Relaxed surfaces of CrIn3O6 (Ia-3)

Miller indices refer to the conventional cell with roughly a = 9.9 Å. A slab's termination, or an adsorbate's site, needn't be the most stable one. Unless it was free, the lattice is the bulk crystal's, which may come from another functional.

A (111) slab (16 Cr, 48 In and 96 O atoms), relaxed in r2SCAN:
160
Lattice="14.0556 0 0 7.0278 12.1725 0 0 0 24.9477" pbc="T T F"
O 5.1 5.208 7.187
O 16.016 5.152 7.187
O 17.537 7.899 7.187
O 3.73 2.081 7.46
O 13.993 7.902 7.46
O 6.874 8.276 7.46
O 10.748 8.034 7.614
O 8.612 11.02 7.614
O 12.266 11.377 7.614
O 6.747 1.86 7.713
O 12.293 5.399 7.713
O 19.612 10.999 7.713
In 3.315 0.102 7.941
In 8.797 8.906 7.941
In 12.486 9.251 7.941
In 2.073 3.254 8.069
Cr 3.514 6.086 8.105
In 6.687 6.254 8.069
In 15.838 8.75 8.069
In 5.265 3.334 8.221
In 14.31 5.946 8.221
In 19.077 8.979 8.221
Cr 6.947 0.008 8.273
Cr 10.589 6.152 8.273
Cr 7.061 12.099 8.273
O 8.98 0.698 8.517
O 12.475 1.342 8.517
In 8.432 2.847 8.453
In 12.305 3.447 8.453
O 10.17 4.046 8.517
In 17.916 11.966 8.453
O 1.461 1.25 8.668
O 8.728 6.726 8.668
O 14.408 10.282 8.668
O 14.333 3.859 9.077
O 7.061 4.397 9.077
O 17.259 10.003 9.077
O 3.551 4.33 9.197
O 16.031 6.932 9.197
O 5.016 6.996 9.197
O 12.051 9.225 10.026
O 8.991 9.296 10.026
O 10.583 11.91 10.026
O 6.79 0.207 10.174
O 10.84 6.189 10.174
O 6.967 11.863 10.174
O 5.536 2.799 10.518
O 13.711 5.978 10.518
O 19.405 9.481 10.518
O 8.588 2.776 10.594
O 12.166 3.347 10.594
O 17.899 12.135 10.594
In 1.772 0.755 10.81
In 9.002 7.243 10.81
In 13.824 10.261 10.81
In 8.836 0.695 10.854
In 12.549 1.218 10.854
In 10.24 4.173 10.854
Cr 10.542 10.144 11.018
Cr 6.998 4.046 11.055
Cr 14.061 4.089 11.055
Cr 17.595 10.123 11.055
In 5.023 0.888 11.229
In 3.8 3.923 11.23
In 15.554 6.92 11.23
In 5.244 7.415 11.23
In 12.314 7.379 11.229
In 7.261 9.992 11.229
O 15.896 4.759 11.529
O 5.5 5.3 11.529
O 17.257 8.199 11.529
O 14.37 2.123 11.566
O 8.546 5.297 11.566
O 15.737 10.839 11.566
O 3.194 1.885 11.885
O 7.312 7.91 11.885
O 14.091 8.464 11.885
O 10.516 8.348 12.008
O 12.11 11.019 12.008
O 9 11.064 12.008
O 12.084 1.108 12.94
O 8.974 1.153 12.94
O 10.568 3.824 12.94
O 6.992 3.709 13.063
O 13.771 4.263 13.063
O 17.889 10.287 13.063
O 5.347 1.333 13.382
O 3.827 3.973 13.419
O 12.537 6.876 13.382
O 15.583 6.872 13.419
O 5.188 7.414 13.419
O 6.714 10.05 13.382
In 13.822 2.181 13.719
In 8.77 4.794 13.719
In 15.839 4.757 13.718
In 5.53 5.252 13.718
In 17.284 8.249 13.718
In 16.061 11.284 13.719
Cr 3.489 2.049 13.893
Cr 10.542 2.029 13.93
Cr 7.023 8.083 13.893
Cr 14.086 8.126 13.893
In 7.26 1.912 14.138
In 12.082 4.929 14.138
In 10.843 7.999 14.093
In 8.534 10.955 14.093
In 19.312 11.417 14.138
In 12.248 11.477 14.093
O 3.184 0.037 14.354
O 1.678 2.691 14.43
O 7.372 6.194 14.43
O 8.917 8.825 14.354
O 12.496 9.396 14.354
O 15.547 9.374 14.43
O 14.116 0.31 14.774
O 10.243 5.984 14.774
O 14.294 11.965 14.774
O 10.501 0.262 14.921
O 9.032 2.947 14.921
O 12.092 2.877 14.921
O 5.053 5.24 15.751
O 16.068 5.176 15.751
O 17.533 7.842 15.751
O 3.825 2.17 15.871
O 14.022 7.775 15.871
O 6.75 8.314 15.871
O 6.675 1.89 16.28
O 12.355 5.446 16.28
O 19.623 10.922 16.28
O 10.913 8.126 16.431
O 8.609 10.831 16.431
O 12.103 11.474 16.431
In 3.168 0.207 16.494
In 8.779 8.726 16.494
In 12.651 9.326 16.494
Cr 14.022 0.074 16.674
In 2.006 3.193 16.726
Cr 10.494 6.02 16.674
In 6.773 6.227 16.726
In 15.818 8.838 16.726
Cr 14.136 12.164 16.674
Cr 3.514 6.086 16.844
In 5.246 3.422 16.878
In 14.396 5.919 16.878
In 19.011 8.918 16.878
In 8.597 2.921 17.006
In 12.286 3.267 17.006
In 17.769 12.071 17.006
O 1.471 1.173 17.235
O 8.79 6.774 17.235
O 14.336 10.312 17.235
O 8.818 0.795 17.333
O 12.472 1.152 17.333
O 10.336 4.139 17.333
O 14.209 3.896 17.488
O 7.091 4.271 17.488
O 17.353 10.092 17.488
O 3.546 4.273 17.761
O 5.068 7.021 17.761
O 15.983 6.965 17.761

A (110) slab (16 Cr, 48 In and 96 O atoms), relaxed in r2SCAN with the first 66 atoms held:
160
Lattice="9.9388 0 0 0 14.0556 0 0 0 27.2096" pbc="T T F"
In 4.615 5.271 10.934
In 9.585 5.271 10.934
In 4.615 12.299 10.934
In 9.585 12.299 10.934
O 8.324 0.032 11.018
O 3.355 7.059 11.018
O 6.175 3.835 11.14
O 1.206 10.862 11.14
In 4.969 2.007 11.185
O 8.778 3.225 11.171
In 0 9.035 11.185
O 3.808 10.253 11.171
In 2.485 0.25 12.441
O 1.161 1.994 12.402
O 1.206 5.065 12.371
In 7.454 7.278 12.441
O 6.131 9.022 12.402
O 6.175 12.093 12.371
O 6.584 1.674 12.66
Cr 2.485 3.514 12.691
Cr 7.454 3.514 12.691
O 8.324 5.354 12.723
O 1.615 8.701 12.66
Cr 2.485 10.542 12.691
Cr 7.454 10.542 12.691
O 3.355 12.382 12.723
In 2.485 6.777 12.941
In 7.454 13.805 12.941
O 3.764 1.963 13.012
O 3.808 5.034 12.98
O 8.733 8.99 13.012
O 8.778 12.061 12.98
O 8.733 3.193 14.242
O 6.131 3.803 14.211
In 0 5.021 14.198
O 3.764 10.221 14.242
O 1.161 10.831 14.211
In 4.969 12.048 14.198
In 0.354 1.757 14.448
In 5.323 1.757 14.448
O 6.584 6.996 14.365
In 0.354 8.785 14.448
In 5.323 8.785 14.448
O 1.615 14.024 14.365
O 1.615 3.545 14.532
O 6.584 10.573 14.532
O 8.733 0.321 14.654
In 4.969 5.521 14.698
O 1.161 6.739 14.685
O 3.764 7.348 14.654
In 0 12.549 14.698
O 6.131 13.767 14.685
O 3.764 1.551 15.884
O 8.778 5.508 15.916
O 8.733 8.579 15.884
O 3.808 12.536 15.916
In 7.454 3.764 15.955
In 2.485 10.792 15.955
Cr 2.485 0 16.205
Cr 7.454 0 16.205
O 6.584 1.84 16.237
O 3.355 5.187 16.174
Cr 2.485 7.028 16.205
Cr 7.454 7.028 16.205
O 1.615 8.868 16.237
O 8.324 12.215 16.174
O 6.602 0.008 7.348
O 3.906 3.306 7.318
O 0.767 3.695 7.293
O 1.632 7.035 7.348
O 8.875 10.334 7.318
O 5.736 10.723 7.293
In 5.193 4.965 7.447
In 0.223 11.992 7.447
In 0.42 1.687 7.523
O 6.615 3.464 7.497
O 6.124 6.788 7.462
In 5.389 8.715 7.523
O 1.646 10.492 7.497
O 1.154 13.816 7.462
In 5.333 1.731 7.553
In 0.363 8.759 7.553
O 3.809 0.307 7.716
In 0.036 5.611 7.717
O 8.778 7.335 7.716
In 5.005 12.639 7.717
O 8.736 1.538 8.806
In 2.48 3.767 8.844
O 3.766 8.565 8.806
In 7.449 10.795 8.844
O 3.812 5.551 8.899
O 8.781 12.578 8.899
O 8.31 5.185 9.132
Cr 7.503 7.022 9.142
O 3.341 12.213 9.132
Cr 2.534 14.049 9.142
Cr 7.446 0 9.152
O 1.675 1.817 9.226
Cr 2.477 7.028 9.152
O 6.645 8.845 9.226
In 7.481 3.255 9.42
In 2.511 10.283 9.42
O 6.181 1.503 9.546
O 1.236 5.457 9.51
O 1.212 8.531 9.546
O 6.205 12.485 9.51
O 3.807 0.277 10.69
In 9.935 1.493 10.701
O 6.173 6.707 10.709
O 8.777 7.305 10.69
In 4.965 8.52 10.701
O 1.204 13.735 10.709
O 3.347 3.487 10.83
O 8.316 10.515 10.83
In 2.498 3.252 16.401
In 7.467 10.28 16.401
O 1.164 1.521 16.535
O 6.133 8.549 16.535
O 6.167 5.474 16.558
O 1.197 12.502 16.558
O 8.798 0.269 17.735
In 4.993 1.508 17.727
O 1.2 6.694 17.717
O 3.828 7.297 17.735
In 0.024 8.536 17.727
O 6.17 13.722 17.717
O 8.393 3.46 17.833
O 3.424 10.487 17.833
O 3.364 0.066 17.977
In 9.588 5.287 17.993
O 8.333 7.094 17.977
In 4.619 12.315 17.993
In 4.6 5.302 18.067
In 9.57 12.33 18.067
O 3.815 3.26 18.185
O 1.187 3.776 18.162
O 8.784 10.287 18.185
O 6.157 10.804 18.162
In 0.054 1.926 18.377
In 5.023 8.954 18.377
In 7.445 0.326 19.432
O 6.159 2.018 19.396
In 2.476 7.354 19.432
O 1.19 9.046 19.396
Cr 2.483 3.529 19.48
Cr 7.487 3.497 19.534
O 6.123 5.018 19.475
Cr 2.518 10.524 19.534
Cr 7.453 10.557 19.48
O 1.154 12.046 19.475
O 3.018 5.33 19.744
O 7.987 12.358 19.744
O 1.789 1.672 19.791
In 7.337 6.69 19.762
O 6.758 8.7 19.791
In 2.368 13.718 19.762
O 8.654 2.002 20.029
O 8.697 5.086 19.96
O 3.685 9.029 20.029
O 3.728 12.114 19.96
